Relaxed surfaces of BaCu2O4 (P4/mnc)

Miller indices refer to the conventional cell with roughly a = 6.3 Å, c = 5.5 Å. A slab's termination, or an adsorbate's site, needn't be the most stable one. Unless it was free, the lattice is the bulk crystal's, which may come from another functional.

A (111) slab (6 Ba, 12 Cu and 24 O atoms), relaxed in r2SCAN with the first 14 atoms held:
42
Lattice="8.353 0 0 3.3857 7.636 0 0 0 25.3851" pbc="T T F"
Ba 1.582 1.029 11.431
Cu 5.758 1.029 11.431
O 1.756 3.859 11.359
Cu 3.274 4.847 11.431
O 4.793 5.835 11.503
O 4.239 1.512 12.296
O 8.97 7.08 12.296
O 8.416 2.758 13.089
Ba 5.758 3.746 13.161
Cu 9.935 3.746 13.161
O 3.101 4.734 13.233
Cu 7.451 7.564 13.161
O 2.546 0.411 14.026
O 7.277 5.979 14.026
O 2.916 1.86 7.749
O 5.322 5.976 7.91
Cu 2.509 0.094 8.019
Ba 4.976 3.36 8.149
Cu 1.291 2.527 8.165
O 8.037 3.364 8.609
O 0.584 0.97 8.909
Cu 7.52 1.872 9.566
O 3.503 4.936 9.626
Cu 5.026 5.983 9.696
O 6.489 7.08 9.795
Ba 8.857 5.694 9.898
O 6.032 2.567 10.442
O 7.137 0.367 10.499
O 6.745 1.592 14.748
Cu 8.268 2.57 14.885
Cu 5.75 6.435 14.884
O 9.774 3.59 14.961
Ba 9.838 6.4 15.048
O 5.589 4.794 15.628
O 4.289 6.908 15.855
Ba 2.472 1.608 16.498
Cu 6.458 1.618 16.518
O 4.975 0.756 16.569
Cu 4.155 5.259 16.612
O 8.118 2.305 16.666
O 3.339 3.951 17.586
O 2.646 5.176 17.594

A (001) slab (4 Ba, 8 Cu and 16 O atoms), relaxed in r2SCAN with the first 10 atoms held:
28
Lattice="6.4414 0 0 0 6.4414 0 0 0 26.4359" pbc="T T F"
Cu 3.221 0 11.888
Cu 0 3.221 11.888
Ba 3.221 3.221 11.888
O 2.349 0.872 13.218
O 5.569 2.349 13.218
O 0.872 4.093 13.218
O 4.093 5.569 13.218
Ba 0 0 14.547
Cu 3.221 0 14.547
Cu 0 3.221 14.547
O 3.678 1.775 8.368
Ba 0.846 1.846 8.799
O 5.718 6.311 9.145
Cu 3.942 0.465 9.48
Cu 5.608 4.734 10.08
O 2.511 0.986 10.532
O 5.33 2.917 10.498
O 0.882 4.11 10.525
O 3.881 5.358 10.497
O 2.109 0.304 15.938
O 5.732 2.235 15.904
O 0.66 4.304 15.939
O 4.102 5.552 15.911
Cu 2.387 4.928 16.356
Cu 0.721 2.755 16.956
O 2.497 3.351 17.291
Ba 4.067 1.375 17.637
O 0.457 1.446 18.068

A (212) slab (12 Ba, 24 Cu and 48 O atoms), relaxed in r2SCAN with the first 31 atoms held:
84
Lattice="8.353 0 0 3.3857 13.5198 0 0 0 29.0291" pbc="T T F"
Cu 4.065 3.028 12.601
Cu 5.758 9.788 12.601
Ba 9.935 9.788 12.601
O 2.546 3.717 13.314
O 4.239 10.476 13.314
O 8.068 0.311 13.395
O 9.761 7.071 13.395
Cu 8.242 6.097 13.578
Ba 5.758 12.857 13.578
Cu 9.935 12.857 13.578
O 3.891 1.718 13.843
O 6.723 5.123 13.762
O 5.584 8.478 13.843
O 8.416 11.883 13.762
Cu 2.372 2.406 14.555
Ba 6.549 2.406 14.555
Cu 4.065 9.166 14.555
O 0.853 3.095 15.268
O 8.068 6.449 15.349
O 2.546 9.854 15.268
O 9.761 13.209 15.349
Ba 2.372 5.475 15.532
Cu 6.549 5.475 15.532
Cu 8.242 12.235 15.532
O 5.03 4.502 15.715
O 6.723 11.261 15.715
O 2.199 1.096 15.797
O 3.891 7.856 15.797
Cu 0.68 1.784 16.509
Cu 2.372 8.544 16.509
Ba 6.549 8.544 16.509
O 2.886 9.493 8.742
O 6.265 13.335 8.657
Ba 5.067 11.197 8.823
Cu 9.626 10.241 8.973
O 8.047 11.129 9.186
Cu 2.605 7.902 9.561
Ba 5.283 0.302 9.788
O 7.127 2.768 9.787
O 1.935 6.254 9.89
O 3.797 13.072 9.917
Cu 2.018 0.559 10.019
O 3.287 1.786 10.235
O 8.944 9.039 10.177
Cu 7.529 10.065 10.595
Cu 5.833 3.409 10.669
Ba 1.371 3.609 10.689
O 6.072 11 11.256
O 4.41 4.334 11.356
O 3.098 7.795 11.374
O 1.315 1.077 11.62
Cu 9.987 6.695 11.62
Cu 11.637 13.51 11.614
O 8.439 5.739 11.812
O 10.118 12.477 11.791
Ba 5.548 6.606 11.902
O 7.188 8.928 11.941
O 5.625 2.272 12.016
O 8.101 12.87 17.192
O 7.498 2.455 17.28
O 6.363 5.905 17.289
Ba 10.906 11.669 17.287
Cu 4.777 5.001 17.475
O 9.3 9.146 17.517
O 3.309 4.014 17.604
O 2.288 7.115 17.58
O 0.487 0.455 17.72
Cu 7.031 11.554 17.668
Cu 7.263 1.047 18.439
O 6.147 10.159 18.386
Ba 2.982 1.601 18.531
Cu 9.387 7.673 18.706
Cu 2.509 4.99 18.953
O 1.337 3.657 19.098
O 4.267 5.606 19.089
O 5.741 1.579 19.264
Ba 7.469 4.62 19.333
O 10.366 13.01 19.341
O 7.626 11.715 19.418
Cu 7.579 9.886 19.502
O 9.617 6.159 19.697
O 8.069 8.237 19.796
Cu 8.669 13.392 19.802
O 3.841 0.398 20.556
